Relaxed surfaces of NiRh2Te3Sb3 (P21/c)

Miller indices refer to the conventional cell with roughly a = 6.7 Å, b = 19.2 Å, c = 6.7 Å, beta = 106.3°. A slab's termination, or an adsorbate's site, needn't be the most stable one. Unless it was free, the lattice is the bulk crystal's, which may come from another functional.

A (100) slab with C added as an adsorbate (1 C, 8 Ni, 16 Rh, 24 Sb and 24 Te atoms), relaxed in RPBE with the first 48 atoms held:
73
Lattice="6.7812 0 0 0 19.3987 0 0 0 25.5946" pbc="T T F"
Te 4.149 4.095 5.998
Te 0.758 5.604 5.998
Sb 4.325 10.6 6.027
Sb 0.934 18.498 6.027
Te 0.752 12.01 6.067
Te 4.143 17.088 6.067
Rh 6.555 3.278 6.781
Rh 3.164 6.421 6.781
Rh 3.163 12.826 6.844
Rh 6.554 16.272 6.844
Ni 6.596 9.748 6.932
Ni 3.205 19.351 6.932
Te 5.684 0.832 7.279
Sb 2.224 2.326 7.314
Sb 5.615 7.373 7.314
Te 2.294 8.868 7.279
Sb 5.596 13.796 7.343
Sb 2.205 15.302 7.343
Sb 6.591 4.136 9.196
Sb 3.2 5.563 9.196
Sb 3.2 11.982 9.24
Sb 6.59 17.116 9.24
Te 6.514 10.555 9.326
Te 3.123 18.543 9.326
Rh 2.179 3.2 9.901
Rh 5.57 6.5 9.901
Ni 2.176 9.703 9.896
Ni 5.566 19.395 9.896
Rh 5.567 12.933 9.956
Rh 2.177 16.165 9.956
Te 4.667 2.352 10.558
Te 1.276 7.347 10.558
Te 1.269 13.758 10.603
Te 4.66 15.34 10.603
Sb 1.179 0.854 10.676
Sb 4.57 8.845 10.676
Sb 2.211 10.554 12.419
Sb 5.602 18.544 12.419
Te 2.121 4.058 12.492
Te 5.512 5.641 12.492
Te 5.505 12.052 12.537
Te 2.115 17.046 12.537
Rh 4.605 3.233 13.139
Rh 1.214 6.466 13.139
Ni 1.215 0.004 13.199
Ni 4.605 9.696 13.199
Rh 1.211 12.899 13.194
Rh 4.602 16.199 13.194
Te 3.642 0.869 13.738
Te 0.27 8.843 13.774
Sb 3.584 7.403 13.869
Sb 3.578 13.842 13.902
Sb 0.189 15.27 13.895
Sb 0.21 2.308 13.956
Sb 4.629 3.965 15.719
Sb 1.232 5.565 15.746
Te 4.499 10.527 15.833
Sb 1.161 12.035 15.787
Sb 4.518 17.151 15.775
Te 1.045 18.639 15.767
Ni 3.513 0.253 16.165
Ni 0.209 9.637 16.172
Rh 3.651 6.511 16.259
Rh 3.612 12.986 16.315
Rh 0.211 16.173 16.282
Rh 0.308 3.155 16.385
C 3.912 2.111 16.648
Te 6.076 7.36 17.031
Sb 2.486 8.744 17.056
Te 6.012 13.832 17.086
Te 2.619 15.332 17.063
Sb 5.761 1.064 17.415
Te 2.234 2.075 17.908

A (100) slab with C added as an adsorbate (1 C, 8 Ni, 16 Rh, 24 Sb and 24 Te atoms), relaxed in RPBE with the first 48 atoms held:
73
Lattice="6.7812 0 0 0 19.3987 0 0 0 25.5946" pbc="T T F"
Te 4.149 4.095 5.998
Te 0.758 5.604 5.998
Sb 4.325 10.6 6.027
Sb 0.934 18.498 6.027
Te 0.752 12.01 6.067
Te 4.143 17.088 6.067
Rh 6.555 3.278 6.781
Rh 3.164 6.421 6.781
Rh 3.163 12.826 6.844
Rh 6.554 16.272 6.844
Ni 6.596 9.748 6.932
Ni 3.205 19.351 6.932
Te 5.684 0.832 7.279
Sb 2.224 2.326 7.314
Sb 5.615 7.373 7.314
Te 2.294 8.868 7.279
Sb 5.596 13.796 7.343
Sb 2.205 15.302 7.343
Sb 6.591 4.136 9.196
Sb 3.2 5.563 9.196
Sb 3.2 11.982 9.24
Sb 6.59 17.116 9.24
Te 6.514 10.555 9.326
Te 3.123 18.543 9.326
Rh 2.179 3.2 9.901
Rh 5.57 6.5 9.901
Ni 2.176 9.703 9.896
Ni 5.566 19.395 9.896
Rh 5.567 12.933 9.956
Rh 2.177 16.165 9.956
Te 4.667 2.352 10.558
Te 1.276 7.347 10.558
Te 1.269 13.758 10.603
Te 4.66 15.34 10.603
Sb 1.179 0.854 10.676
Sb 4.57 8.845 10.676
Sb 2.211 10.554 12.419
Sb 5.602 18.544 12.419
Te 2.121 4.058 12.492
Te 5.512 5.641 12.492
Te 5.505 12.052 12.537
Te 2.115 17.046 12.537
Rh 4.605 3.233 13.139
Rh 1.214 6.466 13.139
Ni 1.215 0.004 13.199
Ni 4.605 9.696 13.199
Rh 1.211 12.899 13.194
Rh 4.602 16.199 13.194
Te 3.66 0.847 13.764
Te 0.265 8.866 13.799
Sb 0.203 2.284 13.877
Sb 3.636 7.373 13.863
Sb 3.583 13.834 13.894
Sb 0.192 15.263 13.903
Sb 4.58 3.945 15.722
Sb 0.921 5.723 15.734
Te 4.518 10.517 15.801
Sb 1.179 12.053 15.777
Sb 4.578 17.082 15.785
Te 1.131 18.581 15.813
Ni 3.609 0.061 16.18
Rh 4.453 6.502 16.23
Ni 0.208 9.746 16.215
Rh 0.254 3.142 16.29
Rh 3.629 12.977 16.304
Rh 0.249 16.139 16.314
C 2.646 6.926 16.433
Sb 5.896 0.895 17.107
Te 2.669 2.278 17.133
Te 6.035 13.814 17.084
Te 2.652 15.31 17.098
Sb 2.389 8.904 17.345
Te 6.292 7.739 17.63

A (100) slab with C added as an adsorbate (1 C, 8 Ni, 16 Rh, 24 Sb and 24 Te atoms), relaxed in RPBE with the first 48 atoms held:
73
Lattice="6.7812 0 0 0 19.3987 0 0 0 25.5946" pbc="T T F"
Te 4.149 4.095 5.998
Te 0.758 5.604 5.998
Sb 4.325 10.6 6.027
Sb 0.934 18.498 6.027
Te 0.752 12.01 6.067
Te 4.143 17.088 6.067
Rh 6.555 3.278 6.781
Rh 3.164 6.421 6.781
Rh 3.163 12.826 6.844
Rh 6.554 16.272 6.844
Ni 6.596 9.748 6.932
Ni 3.205 19.351 6.932
Te 5.684 0.832 7.279
Sb 2.224 2.326 7.314
Sb 5.615 7.373 7.314
Te 2.294 8.868 7.279
Sb 5.596 13.796 7.343
Sb 2.205 15.302 7.343
Sb 6.591 4.136 9.196
Sb 3.2 5.563 9.196
Sb 3.2 11.982 9.24
Sb 6.59 17.116 9.24
Te 6.514 10.555 9.326
Te 3.123 18.543 9.326
Rh 2.179 3.2 9.901
Rh 5.57 6.5 9.901
Ni 2.176 9.703 9.896
Ni 5.566 19.395 9.896
Rh 5.567 12.933 9.956
Rh 2.177 16.165 9.956
Te 4.667 2.352 10.558
Te 1.276 7.347 10.558
Te 1.269 13.758 10.603
Te 4.66 15.34 10.603
Sb 1.179 0.854 10.676
Sb 4.57 8.845 10.676
Sb 2.211 10.554 12.419
Sb 5.602 18.544 12.419
Te 2.121 4.058 12.492
Te 5.512 5.641 12.492
Te 5.505 12.052 12.537
Te 2.115 17.046 12.537
Rh 4.605 3.233 13.139
Rh 1.214 6.466 13.139
Ni 1.215 0.004 13.199
Ni 4.605 9.696 13.199
Rh 1.211 12.899 13.194
Rh 4.602 16.199 13.194
Te 3.658 0.848 13.765
Te 0.271 8.842 13.764
Sb 0.197 2.282 13.86
Sb 3.613 7.402 13.905
Sb 3.583 13.836 13.9
Sb 0.19 15.259 13.895
Sb 1.131 5.619 15.729
Sb 4.598 4.022 15.753
Te 4.514 10.507 15.805
Sb 1.177 12.014 15.775
Sb 4.569 17.059 15.784
Te 1.114 18.552 15.817
Ni 3.592 0.037 16.163
Ni 0.209 9.639 16.185
Rh 0.257 3.124 16.273
Rh 3.628 12.961 16.311
Rh 0.239 16.106 16.313
Rh 3.607 6.465 16.727
Te 2.66 2.283 17.047
Sb 5.868 0.881 17.073
Te 6.032 13.783 17.096
Te 2.645 15.282 17.098
Te 6.181 7.419 17.227
Sb 2.492 8.957 17.228
C 3.176 5.736 18.193

A (100) slab (8 Ni, 16 Rh, 24 Sb and 24 Te atoms), relaxed in RPBE with the first 48 atoms held:
72
Lattice="6.7812 0 0 0 19.3987 0 0 0 25.5946" pbc="T T F"
Te 4.149 4.095 5.998
Te 0.758 5.604 5.998
Sb 4.325 10.6 6.027
Sb 0.934 18.498 6.027
Te 0.752 12.01 6.067
Te 4.143 17.088 6.067
Rh 6.555 3.278 6.781
Rh 3.164 6.421 6.781
Rh 3.163 12.826 6.844
Rh 6.554 16.272 6.844
Ni 6.596 9.748 6.932
Ni 3.205 19.351 6.932
Te 5.684 0.832 7.279
Sb 2.224 2.326 7.314
Sb 5.615 7.373 7.314
Te 2.294 8.868 7.279
Sb 5.596 13.796 7.343
Sb 2.205 15.302 7.343
Sb 6.591 4.136 9.196
Sb 3.2 5.563 9.196
Sb 3.2 11.982 9.24
Sb 6.59 17.116 9.24
Te 6.514 10.555 9.326
Te 3.123 18.543 9.326
Rh 2.179 3.2 9.901
Rh 5.57 6.5 9.901
Ni 2.176 9.703 9.896
Ni 5.566 19.395 9.896
Rh 5.567 12.933 9.956
Rh 2.177 16.165 9.956
Te 4.667 2.352 10.558
Te 1.276 7.347 10.558
Te 1.269 13.758 10.603
Te 4.66 15.34 10.603
Sb 1.179 0.854 10.676
Sb 4.57 8.845 10.676
Sb 2.211 10.554 12.419
Sb 5.602 18.544 12.419
Te 2.121 4.058 12.492
Te 5.512 5.641 12.492
Te 5.505 12.052 12.537
Te 2.115 17.046 12.537
Rh 4.605 3.233 13.139
Rh 1.214 6.466 13.139
Ni 1.215 0.004 13.199
Ni 4.605 9.696 13.199
Rh 1.211 12.899 13.194
Rh 4.602 16.199 13.194
Te 3.658 0.856 13.77
Te 0.268 8.844 13.77
Sb 0.189 2.283 13.855
Sb 3.58 7.417 13.853
Sb 3.58 13.837 13.9
Sb 0.19 15.261 13.9
Sb 4.582 4.097 15.754
Sb 1.191 5.602 15.752
Te 4.49 10.534 15.818
Sb 1.169 12.029 15.781
Sb 4.559 17.072 15.781
Te 1.1 18.567 15.818
Ni 3.579 0.05 16.163
Ni 0.188 9.653 16.162
Rh 0.235 3.127 16.253
Rh 3.623 6.574 16.251
Rh 3.618 12.98 16.315
Rh 0.228 16.121 16.314
Te 2.645 2.31 17.03
Te 6.034 7.389 17.026
Sb 5.85 0.901 17.064
Sb 2.458 8.799 17.062
Te 6.024 13.796 17.099
Te 2.634 15.305 17.098

A (100) slab with CH3 added as an adsorbate (1 C, 3 H, 8 Ni, 16 Rh, 24 Sb and 24 Te atoms), relaxed in RPBE with the first 48 atoms held:
76
Lattice="6.7812 0 0 0 19.3987 0 0 0 25.5946" pbc="T T F"
Te 4.149 4.095 5.998
Te 0.758 5.604 5.998
Sb 4.325 10.6 6.027
Sb 0.934 18.498 6.027
Te 0.752 12.01 6.067
Te 4.143 17.088 6.067
Rh 6.555 3.278 6.781
Rh 3.164 6.421 6.781
Rh 3.163 12.826 6.844
Rh 6.554 16.272 6.844
Ni 6.596 9.748 6.932
Ni 3.205 19.351 6.932
Te 5.684 0.832 7.279
Sb 2.224 2.326 7.314
Sb 5.615 7.373 7.314
Te 2.294 8.868 7.279
Sb 5.596 13.796 7.343
Sb 2.205 15.302 7.343
Sb 6.591 4.136 9.196
Sb 3.2 5.563 9.196
Sb 3.2 11.982 9.24
Sb 6.59 17.116 9.24
Te 6.514 10.555 9.326
Te 3.123 18.543 9.326
Rh 2.179 3.2 9.901
Rh 5.57 6.5 9.901
Ni 2.176 9.703 9.896
Ni 5.566 19.395 9.896
Rh 5.567 12.933 9.956
Rh 2.177 16.165 9.956
Te 4.667 2.352 10.558
Te 1.276 7.347 10.558
Te 1.269 13.758 10.603
Te 4.66 15.34 10.603
Sb 1.179 0.854 10.676
Sb 4.57 8.845 10.676
Sb 2.211 10.554 12.419
Sb 5.602 18.544 12.419
Te 2.121 4.058 12.492
Te 5.512 5.641 12.492
Te 5.505 12.052 12.537
Te 2.115 17.046 12.537
Rh 4.605 3.233 13.139
Rh 1.214 6.466 13.139
Ni 1.215 0.004 13.199
Ni 4.605 9.696 13.199
Rh 1.211 12.899 13.194
Rh 4.602 16.199 13.194
Te 3.659 0.854 13.767
Sb 3.599 7.395 13.827
Te 0.269 8.857 13.766
Sb 0.19 2.281 13.857
Sb 3.58 13.84 13.898
Sb 0.192 15.264 13.899
Sb 4.573 4.097 15.734
Sb 1.19 5.595 15.764
Te 4.532 10.566 15.823
Sb 1.163 12.053 15.792
Sb 4.561 17.084 15.778
Te 1.102 18.578 15.819
Ni 3.579 0.061 16.167
Ni 0.176 9.677 16.199
Rh 0.223 3.136 16.257
Rh 3.626 6.562 16.256
Rh 3.625 12.992 16.324
Rh 0.23 16.133 16.314
Te 2.637 2.323 17.028
Sb 2.467 8.824 16.987
Sb 5.853 0.904 17.076
Te 6.036 7.398 17.051
Te 6.024 13.821 17.113
Te 2.635 15.316 17.102
C 2.733 9.192 19.143
H 3.764 8.955 19.425
H 2.501 10.243 19.353
H 2.031 8.537 19.675

A (100) slab with CH3 added as an adsorbate (1 C, 3 H, 8 Ni, 16 Rh, 24 Sb and 24 Te atoms), relaxed in RPBE with the first 48 atoms held:
76
Lattice="6.7812 0 0 0 19.3987 0 0 0 25.5946" pbc="T T F"
Te 4.149 4.095 5.998
Te 0.758 5.604 5.998
Sb 4.325 10.6 6.027
Sb 0.934 18.498 6.027
Te 0.752 12.01 6.067
Te 4.143 17.088 6.067
Rh 6.555 3.278 6.781
Rh 3.164 6.421 6.781
Rh 3.163 12.826 6.844
Rh 6.554 16.272 6.844
Ni 6.596 9.748 6.932
Ni 3.205 19.351 6.932
Te 5.684 0.832 7.279
Sb 2.224 2.326 7.314
Sb 5.615 7.373 7.314
Te 2.294 8.868 7.279
Sb 5.596 13.796 7.343
Sb 2.205 15.302 7.343
Sb 6.591 4.136 9.196
Sb 3.2 5.563 9.196
Sb 3.2 11.982 9.24
Sb 6.59 17.116 9.24
Te 6.514 10.555 9.326
Te 3.123 18.543 9.326
Rh 2.179 3.2 9.901
Rh 5.57 6.5 9.901
Ni 2.176 9.703 9.896
Ni 5.566 19.395 9.896
Rh 5.567 12.933 9.956
Rh 2.177 16.165 9.956
Te 4.667 2.352 10.558
Te 1.276 7.347 10.558
Te 1.269 13.758 10.603
Te 4.66 15.34 10.603
Sb 1.179 0.854 10.676
Sb 4.57 8.845 10.676
Sb 2.211 10.554 12.419
Sb 5.602 18.544 12.419
Te 2.121 4.058 12.492
Te 5.512 5.641 12.492
Te 5.505 12.052 12.537
Te 2.115 17.046 12.537
Rh 4.605 3.233 13.139
Rh 1.214 6.466 13.139
Ni 1.215 0.004 13.199
Ni 4.605 9.696 13.199
Rh 1.211 12.899 13.194
Rh 4.602 16.199 13.194
Te 3.657 0.857 13.766
Te 0.278 8.83 13.778
Sb 0.188 2.287 13.858
Sb 3.61 7.385 13.92
Sb 3.582 13.837 13.897
Sb 0.19 15.261 13.898
Sb 4.569 4.11 15.748
Sb 1.165 5.627 15.747
Te 4.49 10.53 15.805
Sb 1.159 12.03 15.767
Sb 4.557 17.068 15.779
Te 1.094 18.565 15.817
Ni 3.575 0.043 16.154
Ni 0.176 9.654 16.161
Rh 0.224 3.138 16.253
Rh 3.614 12.977 16.309
Rh 0.226 16.118 16.314
Rh 3.58 6.544 16.45
Te 2.633 2.298 17.012
Sb 5.841 0.908 17.05
Te 6.081 7.406 17.122
Sb 2.442 8.828 17.061
Te 6.017 13.795 17.095
Te 2.632 15.301 17.099
C 3.371 5.806 18.498
H 4.157 5.072 18.714
H 2.389 5.341 18.65
H 3.481 6.65 19.191
